Relaxed point defects in Rb2BeP2Zn (Pmma)

Each is one defect in a periodic cell, named by the atoms that it adds and removes. Nearby atoms may have rearranged, and its site needn't be the most stable one. Unless it was free, the lattice is the bulk crystal's, which may come from another functional.

Zn in place of one P atom (Be8P15Rb16Zn9, charge +2, atomic moments summing to 0.4 μB), loosely relaxed in r2SCAN:
48
Lattice="0 7.8409 -6.7938 0 -7.8409 -6.7938 -10.9497 0 0" pbc="T T T"
Be -2.752 0 -11.328
Zn -8.196 -0.02 -11.114
Rb -5.399 -1.989 -10.175
Rb -0.108 -1.982 -10.177
Rb -5.397 2.003 -10.155
Rb -0.102 1.968 -10.185
P -2.75 -3.92 -9.175
P -2.743 0.002 -9.175
P -2.74 3.92 -9.174
Be -8.216 -3.899 -9.031
Be -8.219 3.897 -9.036
Be -8.08 0.014 -8.643
P -8.184 -5.912 -8.105
P -8.186 5.891 -8.102
P -8.221 -1.973 -8.007
P -8.241 1.986 -7.986
Zn -2.756 -5.881 -7.929
Zn -2.745 -1.954 -7.923
Zn -2.743 1.957 -7.921
Zn -2.756 5.882 -7.929
Rb -5.379 -3.905 -6.802
Rb -0.132 -3.899 -6.814
Rb -5.36 0.001 -6.755
Rb -0.096 0.005 -6.777
Rb -5.406 3.913 -6.793
Rb -0.138 3.904 -6.812
Zn -8.258 -5.665 -5.858
Zn -8.376 5.693 -5.845
P -2.756 -5.88 -5.57
Zn -8.24 -1.956 -5.64
P -2.745 -1.959 -5.565
Zn -8.239 1.962 -5.626
P -2.747 1.961 -5.565
P -2.759 5.881 -5.571
Be -2.747 -3.919 -4.531
Be -2.748 0.001 -4.528
Be -2.753 3.92 -4.532
P -8.258 -3.962 -4.385
P -8.227 -0.002 -4.431
P -8.238 3.96 -4.381
Rb -5.424 -1.968 -3.421
Rb -0.073 -1.955 -3.402
Rb -5.424 1.959 -3.422
Rb -0.071 1.959 -3.407
P -2.761 0.001 -2.384
Be -8.213 -0.012 -2.304
Rb -0.116 0.006 -0.086
Rb -5.398 -0.011 -0.031

Zn in place of one Rb atom (Be8P16Rb15Zn9, charge +1), loosely relaxed in r2SCAN:
48
Lattice="0 7.8409 -6.7938 0 -7.8409 -6.7938 -10.9497 0 0" pbc="T T T"
Rb -10.826 0.05 -13.465
Be -2.737 -0.083 -11.366
P -8.1 -0.013 -11.217
Rb -5.481 -1.985 -10.171
Rb -10.846 -1.873 -10.212
Rb -5.533 1.965 -10.176
Zn -1.894 1.959 -10.213
P -2.673 -3.91 -9.171
P -2.705 -0.008 -9.181
P -2.706 3.926 -9.187
Be -8.195 -3.924 -9.062
Be -8.178 0.018 -9.078
Be -8.176 3.901 -9.082
P -8.194 -5.881 -8.015
Zn -2.637 -5.889 -8.008
P -8.189 -1.96 -8.033
P -8.137 1.962 -8.032
P -8.19 5.88 -8.036
Zn -2.633 -2.027 -7.87
Zn -2.633 5.942 -7.881
Zn -2.751 1.964 -7.794
Rb -10.835 0.056 -6.903
Rb -10.834 3.857 -6.903
Rb -5.503 -3.928 -6.828
Rb -5.496 -0.022 -6.787
Rb -5.495 3.951 -6.789
Rb -10.825 -3.979 -6.669
Zn -8.16 -1.963 -5.678
Zn -8.155 1.964 -5.684
Zn -8.159 5.877 -5.682
Zn -8.176 -5.889 -5.635
P -2.744 -5.885 -5.594
P -2.697 -1.933 -5.569
P -2.696 5.85 -5.576
P -2.709 1.963 -5.517
Be -2.739 -3.843 -4.574
Be -2.681 0 -4.532
Be -2.681 3.922 -4.525
P -8.098 -3.917 -4.427
P -8.173 0 -4.428
P -8.171 3.922 -4.425
Rb -10.843 -2.055 -3.42
Rb -5.482 -1.929 -3.376
Rb -10.847 1.957 -3.426
Rb -5.483 1.962 -3.394
P -2.671 -0.018 -2.386
Be -8.196 0.003 -2.271
Rb -5.503 0.009 -0.033

P in place of one Be atom (Be15P33Rb32Zn16, charge +1), loosely relaxed in r2SCAN:
96
Lattice="0 0 -13.5876 -10.9497 7.8409 -6.7938 10.9497 7.8409 -6.7938" pbc="T T T"
Rb -0.014 13.737 -23.775
P -2.731 11.762 -22.769
Be 2.731 11.733 -22.7
P -8.213 9.785 -21.608
P 2.731 9.813 -21.632
P 2.622 13.699 -21.589
Zn -2.736 9.802 -21.519
Zn 8.208 9.802 -21.519
Rb -0.048 11.731 -20.368
Rb -5.451 11.772 -20.397
Zn 2.737 9.801 -19.279
P -2.741 9.801 -19.159
P -2.732 13.724 -19.161
P -8.347 7.838 -18.07
Be -2.732 7.842 -18.125
Be 8.21 7.842 -18.128
Be -2.737 11.765 -18.126
P 2.741 7.842 -18.03
P 2.737 11.759 -18.021
Rb -5.424 5.863 -16.989
Rb -0.003 5.882 -16.995
Rb 5.482 5.881 -16.994
Rb -5.427 9.813 -16.99
Rb -0.003 9.799 -16.994
Rb 5.482 9.8 -16.996
Rb -0.014 13.723 -16.992
P -2.732 3.919 -15.975
P -2.716 7.841 -15.975
P 8.205 7.841 -15.977
P -2.732 11.762 -15.975
Be 2.739 3.909 -15.857
P -7.763 7.839 -15.894
Be 2.738 7.838 -15.877
Be 2.738 11.767 -15.856
P 2.739 5.874 -14.848
P 2.739 9.803 -14.849
Zn -2.726 5.883 -14.724
Zn 8.213 5.883 -14.725
Zn -2.727 9.801 -14.724
Rb -5.451 3.918 -13.593
Rb -0.016 3.924 -13.594
Rb -5.41 7.841 -13.575
Rb -0.002 7.839 -13.6
Rb 5.487 7.84 -13.606
Rb 10.935 7.84 -13.627
Rb -5.453 11.763 -13.595
Rb -0.016 11.755 -13.595
Zn 2.744 2.023 -12.478
Zn 2.745 5.896 -12.499
Zn 2.745 9.787 -12.5
Zn 2.745 13.656 -12.483
P -2.737 1.961 -12.365
Zn -8.207 5.897 -12.418
P -2.731 5.88 -12.365
Zn -8.208 9.783 -12.42
P -2.731 9.803 -12.366
Be -2.734 3.921 -11.332
Be -2.729 7.842 -11.332
Be 8.216 7.842 -11.336
Be -2.734 11.763 -11.332
P 2.771 3.948 -11.228
P -8.184 7.841 -11.194
P 2.729 7.843 -11.233
P 2.776 11.735 -11.228
Rb -0.015 1.944 -10.187
Rb -5.451 5.875 -10.186
Rb -0.009 5.875 -10.208
Rb 5.49 5.892 -10.206
Rb -5.45 9.807 -10.188
Rb -0.009 9.805 -10.209
Rb 5.489 9.788 -10.206
P -2.732 3.919 -9.182
P -2.73 7.841 -9.182
P 8.207 7.84 -9.184
Be 2.732 3.942 -9.112
Be 2.733 7.837 -9.089
Be -8.206 7.84 -9.043
P 2.62 1.982 -7.999
P -8.216 5.895 -8.024
P 2.733 5.864 -8.044
Zn -2.737 1.96 -7.932
Zn -2.737 5.882 -7.932
Zn 8.208 5.881 -7.931
Rb -5.452 3.908 -6.811
Rb -0.048 3.949 -6.777
Rb -5.447 7.841 -6.801
Rb -0.009 7.841 -6.807
Rb 5.482 7.842 -6.807
Rb 10.901 7.838 -6.828
Zn 2.737 5.882 -5.69
P -2.733 1.959 -5.574
P -2.742 5.882 -5.572
P 8.212 5.881 -5.571
Be -2.737 3.919 -4.539
P 2.735 3.923 -4.435
Rb -0.014 1.957 -3.403

P in place of one Zn atom (Be16P33Rb32Zn15, charge +1), relaxed in r2SCAN:
96
Lattice="0 0 -13.5876 -10.9497 7.8409 -6.7938 10.9497 7.8409 -6.7938" pbc="T T T"
Rb -0.023 13.738 -23.794
P -2.725 11.763 -22.764
Be 2.739 11.774 -22.659
P 2.735 9.8 -21.637
P -8.113 9.797 -21.503
Zn -2.718 9.803 -21.514
Zn 8.186 9.803 -21.509
Rb -5.442 7.872 -20.36
Rb -5.443 11.729 -20.363
Rb -0.003 11.768 -20.399
Zn 2.736 9.802 -19.28
P -2.715 9.802 -19.157
P 8.172 9.802 -19.154
P -2.734 13.722 -19.156
Be -2.727 7.842 -18.124
Be 8.189 7.844 -18.121
P -8.109 7.913 -18.063
Be -2.728 11.763 -18.124
P 2.734 7.835 -18.031
P 2.737 11.771 -18.032
Rb -5.428 5.864 -16.984
Rb -0.018 5.885 -16.993
Rb 5.489 5.881 -16.981
Rb -5.441 9.801 -17.019
Rb -0.007 9.802 -16.999
Rb 5.473 9.801 -16.994
Rb -0.018 13.715 -16.995
P -2.74 3.92 -15.97
P -2.738 7.842 -15.972
P 8.205 7.841 -15.969
P -2.74 11.761 -15.972
Be 2.73 7.845 -15.878
Be -8.208 7.906 -15.851
Be 2.73 11.752 -15.878
Be 2.744 3.959 -15.799
P -8.207 5.922 -14.859
P 2.718 5.889 -14.83
P 2.733 9.8 -14.844
P 2.715 13.708 -14.83
Zn -2.743 5.884 -14.718
Zn 8.214 5.881 -14.718
Zn -2.738 9.802 -14.722
Zn 8.207 9.802 -14.714
Rb -5.475 3.927 -13.598
Rb -0.079 3.922 -13.594
Rb -0.025 7.845 -13.601
Rb 5.495 7.84 -13.604
Rb 10.927 7.843 -13.579
Rb -5.453 7.852 -13.588
Rb -5.453 11.752 -13.589
Rb -0.026 11.755 -13.602
Zn -8.208 5.907 -12.468
Zn 2.734 5.875 -12.507
Zn 2.737 9.8 -12.489
P 2.291 1.958 -12.423
P -2.748 5.882 -12.36
P -2.731 9.803 -12.363
Be -2.76 3.921 -11.327
P 2.842 3.853 -11.268
Be -2.734 7.842 -11.329
Be 8.214 7.842 -11.328
Be -2.734 11.763 -11.329
P 2.739 7.814 -11.221
P -8.206 7.861 -11.163
P 2.742 11.789 -11.222
Rb -0.071 1.96 -10.187
Rb -5.461 5.88 -10.186
Rb -0.023 5.863 -10.205
Rb 5.518 5.901 -10.192
Rb -5.425 9.802 -10.201
Rb -0.006 9.801 -10.205
Rb 5.483 9.801 -10.204
P -2.746 3.92 -9.174
P -2.726 7.84 -9.177
P 8.209 7.841 -9.175
Be 2.741 3.854 -9.058
Be 2.738 7.823 -9.07
Be -8.206 7.795 -9.007
P 2.743 5.838 -8.062
P 2.714 1.96 -8.008
Zn -2.736 5.883 -7.924
Zn 8.207 5.88 -7.924
Rb -5.455 3.921 -6.809
Rb -0.023 3.917 -6.785
Rb -0.003 7.834 -6.809
Rb 5.475 7.833 -6.805
Rb 10.871 7.841 -6.805
Zn -8.215 5.884 -5.714
Zn 2.741 5.853 -5.669
P -2.733 1.961 -5.563
Zn 2.736 1.96 -5.638
P -2.733 5.881 -5.568
P 8.202 5.882 -5.566
Be -2.735 3.921 -4.534
P 2.743 3.901 -4.368
Rb -0.018 1.959 -3.368

One Rb vacancy (Be16P32Rb31Zn16, charge -1), relaxed in r2SCAN:
95
Lattice="0 0 -13.5876 -10.9497 7.8409 -6.7938 10.9497 7.8409 -6.7938" pbc="T T T"
Rb 0.003 13.825 -23.935
P -2.723 11.767 -22.759
Be 2.711 11.773 -22.662
P -8.108 9.799 -21.62
P 2.721 9.808 -21.622
P 2.719 13.725 -21.619
Zn -2.721 9.806 -21.503
Zn 8.179 9.764 -21.483
Zn -2.722 13.727 -21.508
Rb 5.427 7.842 -20.379
Rb -5.459 11.771 -20.366
Rb 0 11.787 -20.381
Zn -8.178 9.762 -19.279
Zn 2.721 9.803 -19.261
Zn 2.724 13.724 -19.256
P -2.719 9.81 -19.141
P 8.107 9.803 -19.143
P -2.722 13.728 -19.145
Be -2.725 7.843 -18.112
Be 8.166 7.843 -18.135
Be -2.711 11.777 -18.101
P -8.061 7.841 -17.997
P 2.728 7.84 -18.003
P 2.723 11.766 -18.004
Rb -5.454 5.846 -16.971
Rb 0.004 5.863 -16.974
Rb 5.457 5.881 -16.961
Rb -5.453 9.836 -16.972
Rb 0.004 9.819 -16.972
Rb 5.457 9.8 -16.961
Rb -0.003 13.826 -16.826
P -2.712 3.899 -15.95
P -2.74 7.841 -15.961
P 8.204 7.842 -15.965
P -2.713 11.784 -15.951
Be -8.182 7.839 -15.863
Be 2.757 3.907 -15.847
Be 2.73 7.839 -15.847
Be 2.757 11.772 -15.848
P 2.733 5.875 -14.815
P 2.732 9.805 -14.816
Zn -2.722 5.869 -14.713
Zn -2.721 9.815 -14.714
Rb 0.001 3.739 -13.587
Rb -5.491 3.931 -13.603
Rb -5.473 7.842 -13.599
Rb 0 7.841 -13.587
Rb 5.473 7.84 -13.576
Rb 0 11.943 -13.588
Zn 2.72 5.866 -12.461
Zn 2.721 9.813 -12.462
P -2.732 5.877 -12.359
P -2.734 9.807 -12.36
Be -2.757 3.91 -11.327
Be -2.73 7.843 -11.328
Be 8.182 7.842 -11.313
Be -2.757 11.775 -11.327
P 2.713 3.898 -11.224
P -8.204 7.84 -11.209
P 2.739 7.841 -11.215
P 2.712 11.783 -11.225
Rb 0.003 1.857 -10.349
Rb 5.453 5.846 -10.203
Rb -5.457 5.881 -10.214
Rb -0.005 5.863 -10.203
Rb -5.458 9.801 -10.213
Rb -0.005 9.819 -10.201
Rb 5.453 9.836 -10.204
P -2.723 3.916 -9.171
P -2.728 7.841 -9.172
P 8.061 7.84 -9.179
Be 2.711 3.905 -9.073
Be 2.724 7.839 -9.063
Be -8.169 7.839 -9.04
P 2.722 1.954 -8.03
P -8.107 5.879 -8.032
P 2.718 5.872 -8.034
Zn -2.723 1.959 -7.919
Zn -2.721 5.879 -7.914
Zn 8.178 5.92 -7.896
Rb 0 0 -6.794
Rb -5.459 3.91 -6.778
Rb 0 3.895 -6.794
Rb 5.458 3.911 -6.809
Rb -5.428 7.84 -6.796
Rb 0 7.841 -6.794
Zn 2.723 1.955 -5.667
Zn -8.178 5.918 -5.692
Zn 2.72 5.875 -5.672
P -2.719 1.957 -5.556
P -2.721 5.874 -5.553
P 8.108 5.883 -5.555
Be -2.711 3.909 -4.513
P 2.723 3.914 -4.416
Rb -0.003 1.857 -3.24
